Relaxed structures: Ge/Si on Si0.375Ge0.625(001)

Each layer is strained to the substrate's lattice, and an alloy is one quasirandom cell.

A superlattice of the two layers (Ge12Si12), relaxed in r2SCAN:
24
Lattice="3.9372 0 0 0 3.9372 0 0 0 33.1208" pbc="T T T"
Ge 0 0 0.698
Ge 1.969 0 2.133
Ge 1.969 1.969 3.562
Ge 0 1.969 4.992
Ge 0 0 6.423
Ge 1.969 0 7.853
Ge 1.969 1.969 9.284
Ge 0 1.969 10.715
Ge 0 0 12.145
Ge 1.969 0 13.575
Ge 1.969 1.969 15.004
Ge 0 1.969 16.44
Si 0 0 17.815
Si 1.969 0 19.14
Si 1.969 1.969 20.471
Si 0 1.969 21.802
Si 0 0 23.133
Si 1.969 0 24.464
Si 1.969 1.969 25.795
Si 0 1.969 27.126
Si 0 0 28.457
Si 1.969 0 29.788
Si 1.969 1.969 31.119
Si 0 1.969 32.443
